Relaxed structures: P-31c Ti3O(0001) on Fm-3m Cu(111)

3 cells of Ti3O(0001) on 13 of Cu(111), with [01-10] along [3-41]; the film is strained by +2.5% and +2.5% in the plane and −1.4% along its normal. The learned potential PET-MAD placed the film on the substrate, for up to three pairs of terminations. DFT then relaxed up to 6 Å on each side of the interface, with the rest of the substrate held and the rest of the film rigid, and the same atoms of each slab alone.

The interface (78 Cu, 18 O and 54 Ti atoms), relaxed in r2SCAN+rVV10:
150
Lattice="-2.5239 8.7432 0 -6.3098 -6.5574 0 0 0 38.4" pbc="T T F"
Cu -6.309 -3.648 6.773
Cu -3.785 -3.648 6.773
Cu -7.571 -1.462 6.773
Cu -5.047 -1.462 6.773
Cu -2.523 -1.462 6.773
Cu -6.309 0.724 6.773
Cu -3.785 0.724 6.773
Cu -1.261 0.724 6.773
Cu -7.571 2.909 6.773
Cu -5.047 2.909 6.773
Cu -2.523 2.909 6.773
Cu -3.785 5.095 6.773
Cu -2.523 7.281 6.773
Cu -6.31 -5.106 8.8
Cu -5.048 -2.92 8.8
Cu -6.31 -0.734 8.8
Cu -3.786 -0.734 8.8
Cu -1.262 -0.734 8.8
Cu -7.572 1.452 8.8
Cu -5.048 1.452 8.8
Cu -2.524 1.452 8.8
Cu -6.31 3.638 8.8
Cu -3.786 3.638 8.8
Cu -1.262 3.638 8.8
Cu -5.048 5.823 8.8
Cu -2.524 5.823 8.8
Cu -5.043 -4.369 10.833
Cu -6.305 -2.184 10.833
Cu -3.781 -2.184 10.833
Cu -7.567 0.002 10.833
Cu -5.043 0.002 10.833
Cu -2.519 0.002 10.833
Cu -8.829 2.188 10.833
Cu -6.305 2.188 10.833
Cu -3.781 2.188 10.833
Cu -1.257 2.188 10.833
Cu -5.043 4.374 10.833
Cu -2.519 4.374 10.833
Cu -3.781 6.559 10.833
Cu -6.313 -3.634 12.899
Cu -3.788 -3.622 12.871
Cu -7.568 -1.45 12.902
Cu -5.04 -1.454 12.889
Cu -2.524 -1.444 12.885
Cu -6.306 0.727 12.866
Cu -3.775 0.733 12.877
Cu -1.272 0.736 12.888
Cu -7.585 2.92 12.862
Cu -5.043 2.933 12.862
Cu -2.521 2.929 12.9
Cu -3.783 5.121 12.885
Cu -2.536 7.288 12.879
Cu -6.354 -5.112 14.926
Cu -6.255 -0.729 14.939
Cu -1.273 -0.718 14.948
Cu -7.572 1.444 14.868
Cu -5.017 1.486 14.862
Cu -6.337 3.679 14.855
Cu -3.796 3.723 14.923
Cu -5.056 5.874 14.937
Cu -5.05 -2.918 14.962
Cu -3.764 -0.709 14.951
Cu -2.543 1.492 14.963
Cu -1.265 3.668 14.981
Cu -2.505 5.865 14.966
Cu -6.297 2.21 16.793
Cu -5.206 -4.527 16.995
Cu -7.354 -0.026 17.01
Cu -4.874 0.185 17.001
Cu -3.845 2.427 16.986
Cu -5.281 4.465 16.965
Cu -2.465 8.537 16.994
Cu -6.274 -2.228 17.081
Cu -3.855 -2.104 17.056
Cu -2.442 0.039 17.067
Cu -1.343 2.197 17.07
Cu -2.529 4.485 17.068
Cu -3.839 6.519 17.055
Ti -4.7 -3.558 19.229
Ti -2.592 -1.438 19.25
Ti -5.569 -0.753 19.229
Ti -0.514 0.788 19.227
Ti -3.4 1.443 19.231
Ti -6.387 2.194 19.213
Ti -1.323 3.669 19.239
Ti -4.231 4.374 19.221
Ti -2.223 6.569 19.227
Ti -6.388 -4.148 21.422
Ti -4.241 -1.907 21.436
Ti -7.258 -1.165 21.423
Ti -2.191 0.28 21.435
Ti -5.125 0.946 21.408
Ti -8.022 1.729 21.406
Ti -2.967 3.177 21.422
Ti -5.994 3.932 21.402
Ti -3.877 6.032 21.426
O -6.802 0.509 22.649
O -7.639 3.415 22.646
O -3.856 -0.22 22.657
O -1.751 1.958 22.658
O -2.597 4.873 22.654
O -5.544 5.597 22.655
Ti -4.665 -3.655 23.878
Ti -2.639 -1.456 23.881
Ti -5.534 -0.665 23.878
Ti -0.479 0.791 23.879
Ti -3.406 1.449 23.881
Ti -6.422 2.19 23.876
Ti -1.372 3.649 23.88
Ti -4.271 4.43 23.879
Ti -2.144 6.552 23.875
Ti -6.336 -4.1 26.089
Ti -4.312 -1.9 26.086
Ti -7.233 -1.248 26.087
Ti -2.185 0.209 26.087
Ti -5.074 1 26.089
Ti -8.098 1.743 26.086
Ti -3.05 3.2 26.086
Ti -5.971 3.852 26.087
Ti -3.812 6.1 26.089
O -5.964 -2.416 27.316
O -3.858 -0.23 27.32
O -4.702 2.684 27.316
O -7.644 3.413 27.32
O -2.596 4.87 27.32
O -3.44 7.785 27.316
Ti -4.739 -3.639 28.518
Ti -2.587 -1.412 28.523
Ti -5.516 -0.746 28.519
Ti -0.468 0.711 28.519
Ti -3.477 1.461 28.518
Ti -6.373 2.231 28.523
Ti -1.325 3.688 28.523
Ti -4.254 4.354 28.519
Ti -2.215 6.561 28.518
Ti -6.407 -4.217 30.769
Ti -4.174 -1.897 30.774
Ti -7.299 -1.125 30.773
Ti -2.251 0.333 30.773
Ti -5.145 0.883 30.769
Ti -7.96 1.746 30.774
Ti -2.912 3.203 30.774
Ti -6.037 3.976 30.773
Ti -3.883 5.984 30.769
O -3.858 -0.228 31.694
O -6.799 0.5 31.693
O -1.751 1.957 31.693
O -7.644 3.415 31.694
O -2.596 4.872 31.694
O -5.537 5.6 31.693

The strained slab of P-31c Ti3O(0001) alone (18 O and 54 Ti atoms), relaxed in r2SCAN+rVV10:
72
Lattice="-2.5239 8.7432 0 -6.3098 -6.5574 0 0 0 25.6" pbc="T T F"
Ti -4.703 -3.6 6.571
Ti -2.576 -1.422 6.566
Ti -5.54 -0.7 6.569
Ti -0.492 0.757 6.569
Ti -3.441 1.5 6.571
Ti -6.362 2.221 6.566
Ti -1.314 3.678 6.566
Ti -4.278 4.4 6.569
Ti -2.179 6.6 6.571
Ti -6.393 -4.156 8.725
Ti -4.229 -1.91 8.718
Ti -7.256 -1.164 8.72
Ti -2.208 0.294 8.72
Ti -5.131 0.944 8.725
Ti -8.015 1.733 8.718
Ti -2.967 3.19 8.718
Ti -5.994 3.937 8.72
Ti -3.869 6.044 8.725
O -5.119 -5.32 9.968
O -3.857 -0.22 9.968
O -6.801 0.507 9.97
O -1.753 1.964 9.97
O -2.595 4.88 9.968
O -5.539 5.607 9.97
Ti -4.665 -3.645 11.19
Ti -2.637 -1.447 11.191
Ti -5.531 -0.667 11.19
Ti -0.483 0.79 11.19
Ti -3.403 1.455 11.19
Ti -6.423 2.196 11.191
Ti -1.375 3.654 11.191
Ti -4.269 4.433 11.19
Ti -2.141 6.555 11.19
Ti -6.334 -4.09 13.399
Ti -4.31 -1.89 13.396
Ti -7.23 -1.238 13.397
Ti -2.182 0.219 13.397
Ti -5.072 1.01 13.399
Ti -8.096 1.753 13.396
Ti -3.048 3.211 13.396
Ti -5.968 3.862 13.397
Ti -3.81 6.11 13.399
O -5.961 -2.406 14.626
O -0.913 -0.948 14.626
O -3.855 -0.22 14.629
O -4.699 2.695 14.626
O -7.641 3.423 14.629
O -2.593 4.88 14.629
Ti -4.736 -3.629 15.828
Ti -2.585 -1.402 15.833
Ti -5.514 -0.736 15.829
Ti -0.466 0.721 15.829
Ti -3.474 1.471 15.828
Ti -6.371 2.241 15.833
Ti -1.323 3.698 15.833
Ti -4.252 4.364 15.829
Ti -2.212 6.571 15.828
Ti -6.404 -4.207 18.078
Ti -4.172 -1.887 18.084
Ti -7.296 -1.114 18.082
Ti -2.248 0.343 18.082
Ti -5.142 0.894 18.078
Ti -7.958 1.756 18.084
Ti -2.91 3.214 18.084
Ti -6.034 3.986 18.082
Ti -3.881 5.994 18.078
O -5.118 -5.318 19.004
O -3.856 -0.218 19.004
O -6.796 0.51 19.003
O -1.749 1.967 19.003
O -2.594 4.882 19.004
O -5.534 5.61 19.003
